Relaxed structures: Y3Pt2Ni

Films of Y3Pt2Ni were cut with (001), (010) or (100) faces. Each has the bulk's composition, and bare surfaces. Indices refer to the conventional cell of the ordered crystal (P21/m). The in-plane lattice was held at the bulk's, and all atoms relaxed.

The (001) surface of Y3Pt2Ni (P21/m), 10.5 Å film, relaxed in r2SCAN:
12
Lattice="5.5465 0 0 0 4.3511 0 0 0 22.5082" pbc="T T F"
Y 4.094 1.088 6.558
Ni 1.383 1.088 7.572
Pt 2.914 3.263 7.861
Y 0.093 3.263 8.947
Y 2.875 1.088 9.945
Pt 0.187 1.088 10.893
Pt 4.001 3.263 11.615
Y 1.312 3.263 12.563
Y 4.095 1.088 13.562
Pt 1.273 1.088 14.647
Ni 2.805 3.263 14.936
Y 0.094 3.263 15.95

The (001) surface of Y3Pt2Ni (P21/m), 10.5 Å film, relaxed in PBEsol:
12
Lattice="5.4859 0 0 0 4.3399 0 0 0 22.5082" pbc="T T F"
Y 4.053 1.085 6.642
Ni 1.351 1.085 7.637
Pt 2.87 3.255 7.912
Y 0.084 3.255 8.988
Y 2.842 1.085 9.967
Pt 0.179 1.085 10.901
Pt 3.963 3.255 11.608
Y 1.3 3.255 12.541
Y 4.058 1.085 13.52
Pt 1.272 1.085 14.596
Ni 2.791 3.255 14.871
Y 0.089 3.255 15.867

The (010) surface of Y3Pt2Ni (P21/m), 8.7 Å film, relaxed in r2SCAN:
24
Lattice="10.7892 -0.004 0 -0.7128 5.5005 0 0 0 19.5452" pbc="T T F"
Y 6.478 2.191 6.55
Y 3.046 0.446 6.591
Pt 5.194 4.716 6.552
Y 10.161 1.395 6.705
Pt 1.667 3.108 6.7
Ni 8.722 4.068 6.77
Pt 4.97 0.861 8.623
Ni 1.356 1.47 8.652
Pt 8.389 2.403 8.678
Y 3.69 3.377 8.663
Y -0.04 4.201 8.742
Y 7.014 5.054 8.713
Y 3.062 0.442 10.832
Y 10.116 1.295 10.803
Y 6.387 2.119 10.882
Pt 1.688 3.094 10.867
Ni 8.72 4.026 10.893
Pt 5.107 4.635 10.922
Ni 1.355 1.428 12.775
Pt 8.409 2.388 12.845
Y -0.085 4.101 12.84
Pt 4.882 0.781 12.993
Y 3.599 3.305 12.996
Y 7.03 5.05 12.954

The (010) surface of Y3Pt2Ni (P21/m), 8.7 Å film, relaxed in PBEsol:
24
Lattice="10.6032 0.0015 0 -0.6977 5.4414 0 0 0 19.5452" pbc="T T F"
Y 3.001 0.463 6.596
Y 6.374 2.158 6.551
Pt 5.111 4.669 6.556
Y 9.982 1.381 6.714
Pt 1.635 3.097 6.691
Ni 8.571 4.025 6.769
Pt 4.899 0.854 8.636
Ni 1.334 1.468 8.659
Pt 8.243 2.362 8.693
Y 3.627 3.35 8.655
Y -0.036 4.157 8.739
Y 6.902 4.987 8.719
Y 3.003 0.456 10.826
Y 9.942 1.285 10.807
Y 6.278 2.093 10.891
Pt 1.663 3.081 10.852
Ni 8.572 3.975 10.886
Pt 5.006 4.589 10.909
Ni 1.335 1.418 12.776
Y -0.076 4.061 12.831
Pt 8.27 2.345 12.854
Y 6.905 4.98 12.949
Pt 4.795 0.774 12.989
Y 3.532 3.285 12.994

The (100) surface of Y3Pt2Ni (P21/m), 10.9 Å film, relaxed in r2SCAN:
24
Lattice="4.3511 0 0 0 10.7892 0 0 0 22.8748" pbc="T T F"
Y 3.263 2.89 6.527
Pt 1.088 4.709 6.849
Y 3.263 10.12 7.35
Ni 1.088 1.309 7.61
Y 3.263 6.412 7.967
Pt 1.088 8.452 8.36
Pt 3.263 1.61 9.092
Y 1.088 3.649 9.352
Ni 3.263 8.74 9.841
Y 1.088 10.711 10.14
Pt 3.263 5.172 10.566
Y 1.088 7.05 10.898
Y 3.263 2.318 11.977
Pt 1.088 4.196 12.309
Y 3.263 9.446 12.735
Ni 1.088 0.628 13.034
Y 3.263 5.719 13.523
Pt 1.088 7.757 13.783
Pt 3.263 0.916 14.515
Y 1.088 2.955 14.908
Ni 3.263 8.059 15.264
Y 1.088 10.037 15.525
Pt 3.263 4.658 16.026
Y 1.088 6.478 16.348

The (100) surface of Y3Pt2Ni (P21/m), 10.9 Å film, relaxed in PBEsol:
24
Lattice="4.3399 0 0 0 10.6032 0 0 0 22.8748" pbc="T T F"
Y 3.255 2.838 6.584
Pt 1.085 4.628 6.897
Y 3.255 9.929 7.397
Ni 1.085 1.277 7.647
Y 3.255 6.287 8.008
Pt 1.085 8.291 8.375
Pt 3.255 1.572 9.127
Y 1.085 3.569 9.375
Ni 3.255 8.581 9.861
Y 1.085 10.521 10.157
Pt 3.255 5.066 10.583
Y 1.085 6.927 10.9
Y 3.255 2.279 11.975
Pt 1.085 4.14 12.292
Y 3.255 9.288 12.718
Ni 1.085 0.626 13.014
Y 3.255 5.637 13.5
Pt 1.085 7.634 13.748
Pt 3.255 0.915 14.5
Y 1.085 2.92 14.867
Ni 3.255 7.929 15.228
Y 1.085 9.88 15.478
Pt 3.255 4.579 15.978
Y 1.085 6.368 16.291
